Relaxed structures: Pm-3m TiIr3(100) on Fd-3m ZnGa2O4(100)

5 cells of TiIr3(100) on 2 of ZnGa2O4(100), with [02-1] along [001]; the film is strained by −3.1% and −3.1% in the plane and +2.5% along its normal. The learned potential PET-MAD placed the film on the substrate, for up to three pairs of terminations. DFT then relaxed up to 6 Å on each side of the interface, with the rest of the substrate held and the rest of the film rigid, and the same atoms of each slab alone.

The interface (36 Ga, 45 Ir, 72 O, 15 Ti and 18 Zn atoms), relaxed in r2SCAN+rVV10:
186
Lattice="5.8848 5.8848 0 -5.8848 5.8848 0 0 0 43.2" pbc="T T F"
O 1.332 3.342 6.539
O 1.332 9.227 6.539
O -1.476 5.254 6.927
O 4.409 5.254 6.927
Ga -0.07 4.226 7.011
Ga -0.07 10.111 7.011
Zn 2.412 2.984 8.007
Zn 2.412 8.868 8.007
Ga -1.542 5.882 8.728
Ga 4.343 5.882 8.728
O -0.055 1.241 8.857
O 0.041 4.487 8.943
O -0.055 7.126 8.857
O -3.038 7.221 8.945
O 2.846 7.221 8.945
O 0.041 10.371 8.943
O -3.064 4.586 9.082
O 2.821 4.586 9.082
Ga -4.55 5.909 9.172
Ga 1.335 5.909 9.172
Zn -0.014 2.815 10.009
Zn -0.014 8.7 10.009
O -1.639 5.894 10.888
O 4.246 5.894 10.888
Ga -2.931 4.426 11.041
Ga 2.954 4.426 11.041
Ga -2.916 7.355 11.04
Ga 2.969 7.355 11.04
O -1.614 2.94 11.124
O 1.618 2.926 11.125
O -4.287 5.915 11.051
O 1.597 5.915 11.051
O -1.614 8.825 11.124
O 1.618 8.811 11.125
Zn -0.081 5.884 12.085
Zn 5.804 5.884 12.085
O -2.942 4.279 13.02
O 2.942 4.279 13.02
O -2.942 7.49 13.02
O 2.942 7.49 13.02
Ga -1.471 2.942 13.115
Ga 1.471 2.942 13.115
Ga -1.471 8.827 13.115
Ga 1.471 8.827 13.115
O 0 1.605 13.21
O 0 4.279 13.21
O 0 7.49 13.21
O 0 10.164 13.21
Zn -2.942 5.885 14.155
Zn 2.942 5.885 14.155
O -1.337 2.942 15.1
O 1.337 2.942 15.1
O -1.337 8.827 15.1
O 1.337 8.827 15.1
Ga 0 1.471 15.195
Ga 0 4.414 15.195
Ga 0 7.356 15.195
Ga 0 10.298 15.195
O -4.548 5.885 15.29
O -1.337 5.885 15.29
O 1.337 5.885 15.29
O 4.548 5.885 15.29
Zn -2.942 2.942 16.235
Zn 2.942 2.942 16.235
O 0 1.337 17.181
O 0 4.548 17.181
O 0 7.222 17.181
O 0 10.433 17.181
Ga -4.414 5.885 17.276
Ga -1.471 5.885 17.276
Ga 1.471 5.885 17.276
Ga 4.414 5.885 17.276
O -2.942 4.548 17.371
O 2.942 4.548 17.371
O -2.942 7.222 17.371
O 2.942 7.222 17.371
Zn 0 2.942 18.316
Zn 0 8.827 18.316
O -4.279 5.885 19.261
O -1.605 5.885 19.261
O 1.605 5.885 19.261
O 4.279 5.885 19.261
Ga -2.942 4.414 19.356
Ga 2.942 4.414 19.356
Ga -2.942 7.356 19.356
Ga 2.942 7.356 19.356
O -1.605 2.942 19.451
O 1.605 2.942 19.451
O -1.605 8.827 19.451
O 1.606 8.827 19.451
Zn -5.882 5.882 20.405
Zn 0.003 5.864 20.407
O 2.94 4.238 21.318
O -2.94 4.27 21.32
O -2.946 7.51 21.328
O 2.945 7.542 21.319
Ga -1.444 2.964 21.437
Ga -1.453 8.822 21.45
Ga 1.441 8.852 21.439
Ga 1.454 2.936 21.471
O -0.022 10.169 21.538
O -0.01 1.59 21.574
O 0.015 4.27 21.555
O 0.007 7.463 21.563
Zn 2.978 5.898 22.232
Zn -2.869 5.89 22.32
O -1.327 2.971 23.43
O -1.353 8.802 23.434
O 1.312 8.877 23.382
O 1.335 2.89 23.486
Ga -0.063 1.451 23.572
Ga 0.001 4.404 23.638
O -1.359 5.848 23.609
O 1.427 5.757 23.554
O 4.517 5.828 23.559
O -4.535 5.893 23.634
Ga 0.033 7.297 23.558
Ga -0.032 10.284 23.611
Zn -2.958 3.272 24.549
Zn -2.875 8.601 24.679
Ga 2.884 5.562 24.845
Ga -3.168 5.825 25.015
O 2.957 7.364 25.134
O 0.105 7.428 25.429
O 0.008 4.328 25.677
O -0.01 10.295 25.661
Ti -0.553 8.489 26.795
Ir -0.484 2.54 26.883
Ir 4.089 4.887 26.889
Ti -5.389 6.103 26.91
Ir 0.637 6.107 26.925
Ir -2.994 7.337 26.873
Ir 1.848 9.784 26.852
Ti 1.72 3.791 26.957
Ti -1.631 4.908 26.983
Ti 3.002 7.369 26.953
Ir -2.327 3.223 28.816
Ir 2.376 5.542 28.843
Ir -1.173 6.738 28.82
Ir 4.734 6.723 28.824
Ir 1.178 7.92 28.779
Ir 1.195 2.019 28.882
Ir 0.02 4.388 28.902
Ir -3.527 5.563 28.873
Ir -2.338 9.08 28.891
Ir 0.022 10.255 28.854
Ir -0.58 2.612 30.844
Ti -1.755 4.97 30.849
Ir 4.142 4.969 30.846
Ir 0.606 6.161 30.836
Ir -2.926 7.315 30.839
Ti 2.957 7.314 30.844
Ir 1.787 9.662 30.834
Ti 1.794 3.788 30.851
Ti -5.281 6.134 30.852
Ti -0.568 8.5 30.852
Ir 1.194 2.022 32.819
Ir -2.337 3.2 32.819
Ir 0.018 4.377 32.819
Ir -3.513 5.554 32.819
Ir 2.371 5.553 32.819
Ir -1.16 6.73 32.819
Ir 4.726 6.731 32.819
Ir 1.195 7.908 32.819
Ir -2.336 9.085 32.819
Ir 0.017 10.261 32.819
Ir -0.572 2.612 34.803
Ti 1.784 3.789 34.756
Ti -1.747 4.966 34.756
Ir 4.136 4.966 34.803
Ti -5.278 6.143 34.756
Ir 0.606 6.143 34.803
Ir -2.925 7.32 34.803
Ti 2.961 7.32 34.756
Ti -0.57 8.497 34.756
Ir 1.782 9.674 34.803
Ir 1.195 2.025 36.679
Ir -2.336 3.201 36.679
Ir 0.021 4.376 36.68
Ir -3.51 5.553 36.68
Ir 2.372 5.555 36.679
Ir -1.159 6.732 36.679
Ir 4.728 6.729 36.68
Ir 1.198 7.906 36.68
Ir -2.333 9.083 36.68
Ir 0.018 10.263 36.679

The strained slab of Pm-3m TiIr3(100) alone (45 Ir and 15 Ti atoms), relaxed in r2SCAN+rVV10:
60
Lattice="5.8848 5.8848 0 -5.8848 5.8848 0 0 0 23.04" pbc="T T F"
Ir -0.583 2.602 6.612
Ir 4.125 4.956 6.612
Ir 0.594 6.133 6.612
Ir -2.937 7.31 6.612
Ir 1.771 9.664 6.612
Ti 1.77 3.779 6.699
Ti -1.761 4.956 6.699
Ti -5.292 6.133 6.699
Ti 2.947 7.31 6.699
Ti -0.584 8.487 6.699
Ir 1.182 2.014 8.58
Ir -2.349 3.191 8.58
Ir 0.005 4.368 8.58
Ir -3.526 5.545 8.58
Ir 2.359 5.545 8.58
Ir -1.172 6.721 8.58
Ir 4.713 6.722 8.58
Ir 1.182 7.899 8.58
Ir -2.349 9.075 8.58
Ir 0.005 10.252 8.58
Ir -0.584 2.602 10.559
Ti 1.77 3.779 10.577
Ti -1.761 4.956 10.577
Ir 4.124 4.956 10.559
Ti -5.292 6.133 10.577
Ir 0.593 6.133 10.559
Ir -2.938 7.31 10.559
Ti 2.947 7.31 10.577
Ti -0.584 8.487 10.577
Ir 1.77 9.664 10.559
Ir 1.181 2.013 12.539
Ir -2.35 3.19 12.539
Ir 0.005 4.368 12.539
Ir -3.526 5.545 12.539
Ir 2.358 5.544 12.539
Ir -1.173 6.721 12.539
Ir 4.713 6.722 12.539
Ir 1.182 7.899 12.539
Ir -2.349 9.076 12.539
Ir 0.004 10.252 12.539
Ir -0.585 2.602 14.523
Ti 1.771 3.78 14.475
Ti -1.76 4.957 14.475
Ir 4.123 4.956 14.523
Ti -5.291 6.134 14.475
Ir 0.592 6.133 14.523
Ir -2.939 7.31 14.523
Ti 2.948 7.311 14.475
Ti -0.583 8.488 14.475
Ir 1.769 9.664 14.523
Ir 1.182 2.015 16.399
Ir -2.349 3.192 16.399
Ir 0.007 4.366 16.399
Ir -3.523 5.543 16.399
Ir 2.359 5.546 16.399
Ir -1.172 6.723 16.399
Ir 4.715 6.72 16.399
Ir 1.184 7.897 16.399
Ir -2.346 9.074 16.399
Ir 0.005 10.254 16.399

The interface (36 Ga, 45 Ir, 72 O, 15 Ti and 18 Zn atoms), relaxed in r2SCAN+rVV10:
186
Lattice="5.8848 5.8848 0 -5.8848 5.8848 0 0 0 44.8" pbc="T T F"
O 1.43 2.676 7.142
O 1.43 8.561 7.142
O -1.661 3.878 7.162
O -1.661 9.763 7.162
Ga -0.043 3.439 7.505
Ga -0.043 9.323 7.505
Zn -2.963 2.997 8.198
Zn 2.922 2.997 8.198
O -0.057 1.24 9.3
O 0.058 4.543 9.251
O -0.058 7.125 9.3
O 0.058 10.428 9.251
Ga -1.454 5.833 9.448
Ga 4.431 5.833 9.448
O -2.935 7.192 9.424
O 2.95 7.193 9.424
O -2.989 4.616 9.506
O 2.896 4.616 9.506
Ga -4.465 5.943 9.503
Ga 1.42 5.943 9.503
Zn 0.006 2.873 10.429
Zn 0.006 8.758 10.429
O -4.28 5.912 11.436
O -1.612 5.873 11.408
O 1.605 5.912 11.436
O 4.273 5.873 11.408
Ga -2.958 4.418 11.479
Ga 2.927 4.418 11.479
Ga -2.922 7.365 11.461
Ga 2.963 7.365 11.461
O -1.606 2.945 11.555
O 1.61 2.937 11.558
O -1.606 8.83 11.555
O 1.61 8.822 11.558
Zn -0.013 5.886 12.544
Zn 5.872 5.886 12.544
O -2.942 4.279 13.456
O 2.942 4.279 13.456
O -2.942 7.49 13.456
O 2.942 7.49 13.456
O 0 1.605 13.646
Ga -1.471 2.942 13.551
Ga 1.471 2.942 13.551
O 0 4.279 13.646
O 0 7.49 13.646
Ga -1.471 8.827 13.551
Ga 1.471 8.827 13.551
O 0 10.164 13.646
Zn -2.942 5.885 14.591
Zn 2.942 5.885 14.591
O -1.337 2.942 15.536
O 1.337 2.942 15.536
O -1.337 8.827 15.536
O 1.337 8.827 15.536
Ga 0 1.471 15.631
Ga 0 4.414 15.631
Ga 0 7.356 15.631
Ga 0 10.298 15.631
O -4.548 5.885 15.726
O -1.337 5.885 15.726
O 1.337 5.885 15.726
O 4.548 5.885 15.726
Zn -2.942 2.942 16.672
Zn 2.942 2.942 16.672
O 0 1.337 17.617
O 0 4.548 17.617
O 0 7.222 17.617
O 0 10.433 17.617
Ga -4.414 5.885 17.712
Ga -1.471 5.885 17.712
Ga 1.471 5.885 17.712
Ga 4.414 5.885 17.712
O -2.942 4.548 17.807
O 2.942 4.548 17.807
O -2.942 7.222 17.807
O 2.942 7.222 17.807
Zn 0 2.942 18.752
Zn 0 8.827 18.752
O -4.279 5.885 19.698
O -1.605 5.885 19.698
O 1.605 5.885 19.698
O 4.279 5.885 19.698
Ga -2.942 4.414 19.793
Ga 2.942 4.414 19.793
Ga -2.942 7.356 19.793
Ga 2.942 7.356 19.793
O -1.605 2.942 19.887
O 1.605 2.942 19.887
O -1.605 8.827 19.887
O 1.606 8.827 19.887
Zn 0.003 0.006 20.818
Zn 0.001 5.888 20.82
O -2.944 4.278 21.791
O 2.937 4.29 21.787
O -2.948 7.498 21.787
O 2.943 7.49 21.791
Ga -1.474 8.851 21.847
Ga -1.473 2.929 21.857
Ga 1.478 2.939 21.877
O 0.011 4.257 21.919
O 0.011 7.523 21.907
Ga 1.479 8.837 21.874
O 0.022 10.175 21.945
O 0.017 1.605 21.954
Zn -2.927 5.889 22.958
Zn 3.015 5.892 22.97
Ga -0.077 7.345 23.846
O -1.34 8.858 23.825
Ga -0.037 1.437 23.916
O -1.321 2.938 23.855
O 1.272 2.939 23.909
Ga -0.084 4.457 23.855
O -1.255 5.913 23.903
O 1.267 8.827 23.899
Ga -0.037 10.334 23.909
O 1.305 5.883 24.034
O 4.643 5.882 24.023
O -4.536 5.893 24.166
Zn -2.944 2.975 25.034
Zn 2.926 2.95 24.992
Ga 1.53 5.962 25.929
O -2.547 4.61 25.963
Ga -4.166 5.608 26.085
O 2.917 7.278 26.075
O 2.518 4.362 26.253
O -2.072 7.803 26.326
Ti -2.088 4.918 27.79
Ir -3.486 7.291 27.847
Ti -1.048 8.327 27.772
Ir 1.141 9.678 27.818
Ir -0.846 2.583 27.872
Ti 1.412 3.847 27.879
Ir 3.82 4.908 27.901
Ir 0.211 6.119 27.925
Ti 2.571 7.366 27.943
Ti 0.114 0.248 28.085
Ir -2.763 3.22 29.767
Ir 3.132 3.173 29.846
Ir -3.929 5.538 29.84
Ir 1.964 5.532 29.849
Ir -1.597 6.714 29.812
Ir 0.769 2.015 29.892
Ir -0.406 4.363 29.864
Ir 4.275 6.727 29.886
Ir 0.771 7.894 29.882
Ir -0.409 10.235 29.913
Ti 0.184 0.235 31.841
Ir -1.009 2.598 31.839
Ir 3.705 4.95 31.847
Ti -2.167 4.955 31.841
Ir 0.178 6.122 31.831
Ir -3.354 7.306 31.833
Ti 2.519 7.315 31.846
Ir 1.376 9.661 31.834
Ti 1.352 3.771 31.852
Ti -0.994 8.475 31.851
Ir 0.766 2.008 33.817
Ir -2.765 3.185 33.817
Ir 3.121 3.186 33.817
Ir -0.41 4.363 33.817
Ir -3.941 5.54 33.817
Ir 1.943 5.539 33.817
Ir -1.588 6.716 33.817
Ir 4.298 6.717 33.817
Ir 0.767 7.894 33.817
Ir -0.411 10.247 33.817
Ti 0.179 0.244 35.753
Ir -1 2.598 35.801
Ti 1.356 3.775 35.753
Ti -2.175 4.952 35.753
Ir 3.708 4.952 35.801
Ir 0.177 6.128 35.801
Ir -3.354 7.305 35.801
Ti 2.533 7.306 35.753
Ti -0.998 8.483 35.753
Ir 1.354 9.659 35.801
Ir 0.767 2.01 37.677
Ir -2.764 3.187 37.677
Ir 3.123 3.184 37.678
Ir -0.408 4.361 37.678
Ir -3.939 5.538 37.678
Ir 1.944 5.541 37.677
Ir -1.587 6.718 37.677
Ir 4.3 6.715 37.678
Ir 0.769 7.892 37.678
Ir -0.41 10.249 37.677

The interface (36 Ga, 45 Ir, 72 O, 15 Ti and 18 Zn atoms), relaxed in r2SCAN+rVV10:
186
Lattice="5.8848 5.8848 0 -5.8848 5.8848 0 0 0 44.8" pbc="T T F"
O 1.332 3.342 7.227
O 1.332 9.227 7.227
O -1.476 5.254 7.615
O 4.409 5.254 7.615
Ga -0.07 4.226 7.699
Ga -0.07 10.111 7.699
Zn 2.412 2.984 8.695
Zn 2.412 8.868 8.695
Ga -1.542 5.882 9.416
Ga 4.343 5.882 9.416
O -0.055 1.241 9.545
O -0.055 7.126 9.545
O 0.041 4.487 9.632
O -3.038 7.221 9.633
O 2.846 7.221 9.633
O 0.041 10.371 9.632
O -3.064 4.586 9.771
O 2.821 4.586 9.771
Ga -4.55 5.909 9.861
Ga 1.335 5.909 9.861
Zn -0.014 2.815 10.698
Zn -0.014 8.7 10.698
O -1.639 5.894 11.577
O 4.246 5.894 11.577
Ga -2.931 4.426 11.729
Ga 2.954 4.426 11.729
O -4.287 5.915 11.739
O 1.597 5.915 11.739
Ga -2.916 7.355 11.728
Ga 2.969 7.355 11.728
O -1.614 2.94 11.813
O 1.618 2.926 11.813
O -1.614 8.825 11.813
O 1.618 8.811 11.813
Zn -0.081 5.884 12.773
Zn 5.804 5.884 12.773
O -2.942 4.279 13.708
O 2.942 4.279 13.708
O -2.942 7.49 13.708
O 2.942 7.49 13.708
Ga -1.471 2.942 13.803
Ga 1.471 2.942 13.803
Ga -1.471 8.827 13.803
Ga 1.471 8.827 13.803
O 0 1.605 13.898
O 0 4.279 13.898
O 0 7.49 13.898
O 0 10.164 13.898
Zn -2.942 5.885 14.843
Zn 2.942 5.885 14.843
O -1.337 2.942 15.789
O 1.337 2.942 15.789
O -1.337 8.827 15.789
O 1.337 8.827 15.789
Ga 0 1.471 15.884
Ga 0 4.414 15.884
Ga 0 7.356 15.884
Ga 0 10.298 15.884
O -4.548 5.885 15.978
O -1.337 5.885 15.978
O 1.337 5.885 15.978
O 4.548 5.885 15.978
Zn -2.942 2.942 16.924
Zn 2.942 2.942 16.924
O 0 1.337 17.869
O 0 4.548 17.869
O 0 7.222 17.869
O 0 10.433 17.869
Ga -4.414 5.885 17.964
Ga -1.471 5.885 17.964
Ga 1.471 5.885 17.964
Ga 4.414 5.885 17.964
O -2.942 4.548 18.059
O 2.942 4.548 18.059
O -2.942 7.222 18.059
O 2.942 7.222 18.059
Zn 0 2.942 19.005
Zn 0 8.827 19.005
O -4.279 5.885 19.95
O -1.605 5.885 19.95
O 1.605 5.885 19.95
O 4.279 5.885 19.95
Ga -2.942 4.414 20.045
Ga 2.942 4.414 20.045
Ga -2.942 7.356 20.045
Ga 2.942 7.356 20.045
O -1.605 2.942 20.14
O 1.605 2.942 20.14
O -1.605 8.827 20.14
O 1.606 8.827 20.14
Zn 0.005 5.846 21.085
Zn 0.004 11.72 21.081
O -2.939 4.276 22.031
O 2.947 4.268 22.025
O -2.935 7.501 22.014
O 2.944 7.515 22.014
Ga 1.472 2.948 22.138
Ga -1.457 2.958 22.113
Ga -1.459 8.831 22.118
Ga 1.469 8.843 22.15
O 0.007 1.593 22.157
O 0.014 4.258 22.235
O 0.015 7.48 22.178
O 0.003 10.139 22.24
Zn -2.836 5.905 23.098
Zn 3.032 5.906 23.069
Ga -0.025 1.384 24.073
O -1.335 2.892 24.101
O 1.313 2.851 24.122
Ga -0.015 7.273 24.103
O -1.35 8.767 24.11
O -1.252 5.859 24.246
O 4.601 5.876 24.229
O 1.299 8.761 24.158
Ga -0.045 4.367 24.309
O -4.535 5.829 24.273
O 1.381 5.843 24.283
Ga -0.086 10.258 24.317
Zn -2.897 3.113 25.326
Zn 2.959 3.088 25.332
Ga 2.4 5.551 25.85
Ga -3.556 5.534 25.861
O 0.099 4.185 26.222
O -2.851 7.214 26.163
O 3.067 7.269 26.187
O -0.136 10.191 26.246
Ir 1.846 1.93 27.843
Ir -0.566 3.095 27.808
Ir -2.865 4.222 27.786
Ir 3.02 4.232 27.791
Ir -5.225 5.423 27.8
Ir 0.579 5.462 27.758
Ir -0.474 8.943 27.797
Ir 4.189 6.594 27.866
Ir -1.67 6.666 27.853
Ir 1.809 7.74 27.853
Ti 0.06 1.297 29.738
Ir -2.285 2.479 29.745
Ir 1.233 3.649 29.727
Ir -3.483 6.018 29.722
Ti 2.395 6.006 29.739
Ti 1.239 9.541 29.73
Ti -1.13 4.841 29.767
Ir 4.74 4.836 29.753
Ir 0.066 7.183 29.751
Ti -2.267 8.359 29.764
Ir 1.824 1.89 31.736
Ir -0.526 3.067 31.737
Ir -2.884 4.248 31.729
Ir 2.997 4.244 31.734
Ir -5.241 5.423 31.737
Ir 4.175 6.6 31.743
Ir 0.645 5.42 31.759
Ir -1.71 6.599 31.757
Ir 1.826 7.776 31.756
Ir -0.528 8.956 31.753
Ti 0.059 1.302 33.678
Ir -2.295 2.48 33.735
Ir 1.236 3.657 33.735
Ti -1.118 4.833 33.678
Ir 4.766 4.834 33.735
Ir -3.472 6.011 33.735
Ti 2.413 6.01 33.678
Ir 0.058 7.188 33.735
Ti -2.295 8.364 33.678
Ti 1.236 9.541 33.678
Ir 1.822 1.894 35.691
Ir -0.53 3.071 35.691
Ir -2.886 4.248 35.691
Ir 3.001 4.248 35.691
Ir -5.237 5.425 35.691
Ir 0.645 5.425 35.691
Ir -1.707 6.602 35.691
Ir 4.176 6.602 35.691
Ir 1.824 7.779 35.691
Ir -0.532 8.956 35.691
Ti 0.058 1.304 37.542
Ti -1.119 4.835 37.542
Ti 2.412 6.012 37.542
Ti -2.296 8.366 37.542
Ti 1.235 9.543 37.542
Ir -2.298 2.485 37.654
Ir 1.233 3.662 37.654
Ir 4.764 4.839 37.654
Ir -3.475 6.016 37.654
Ir 0.056 7.192 37.654

The strained slab of Pm-3m TiIr3(100) alone (45 Ir and 15 Ti atoms), relaxed in r2SCAN+rVV10:
60
Lattice="5.8848 5.8848 0 -5.8848 5.8848 0 0 0 23.04" pbc="T T F"
Ir 1.833 1.898 6.606
Ir -0.52 3.075 6.606
Ir -2.874 4.252 6.606
Ir 3.01 4.252 6.606
Ir -5.228 5.429 6.606
Ir 0.657 5.429 6.606
Ir -1.697 6.606 6.606
Ir 4.187 6.606 6.606
Ir 1.833 7.782 6.606
Ir -0.52 8.96 6.606
Ti 0.068 1.309 8.476
Ir -2.286 2.486 8.509
Ir 1.245 3.663 8.509
Ti -1.109 4.84 8.476
Ir 4.776 4.84 8.509
Ir -3.463 6.017 8.509
Ti 2.422 6.017 8.476
Ir 0.068 7.194 8.509
Ti -2.286 8.371 8.476
Ti 1.245 9.548 8.476
Ir 1.834 1.898 10.49
Ir -0.52 3.075 10.49
Ir -2.874 4.252 10.49
Ir 3.01 4.252 10.49
Ir -5.228 5.428 10.49
Ir 0.657 5.429 10.49
Ir -1.697 6.606 10.49
Ir 4.188 6.606 10.49
Ir 1.833 7.782 10.49
Ir -0.52 8.96 10.49
Ti 0.069 1.308 12.425
Ti -1.108 4.839 12.425
Ti 2.422 6.016 12.425
Ti -2.285 8.37 12.425
Ti 1.246 9.547 12.425
Ir -2.286 2.486 12.482
Ir 1.245 3.663 12.482
Ir 4.776 4.84 12.482
Ir -3.463 6.017 12.482
Ir 0.068 7.194 12.482
Ir 1.832 1.9 14.437
Ir -0.52 3.078 14.438
Ir -2.876 4.254 14.437
Ir 3.011 4.255 14.438
Ir -5.228 5.431 14.438
Ir 0.655 5.431 14.437
Ir -1.697 6.609 14.438
Ir 4.186 6.608 14.437
Ir 1.834 7.785 14.438
Ir -0.522 8.962 14.437
Ti 0.068 1.31 16.289
Ti -1.109 4.841 16.289
Ti 2.422 6.018 16.289
Ti -2.286 8.372 16.289
Ti 1.245 9.549 16.289
Ir -2.288 2.491 16.4
Ir 1.243 3.668 16.4
Ir 4.774 4.845 16.4
Ir -3.465 6.022 16.4
Ir 0.066 7.199 16.4
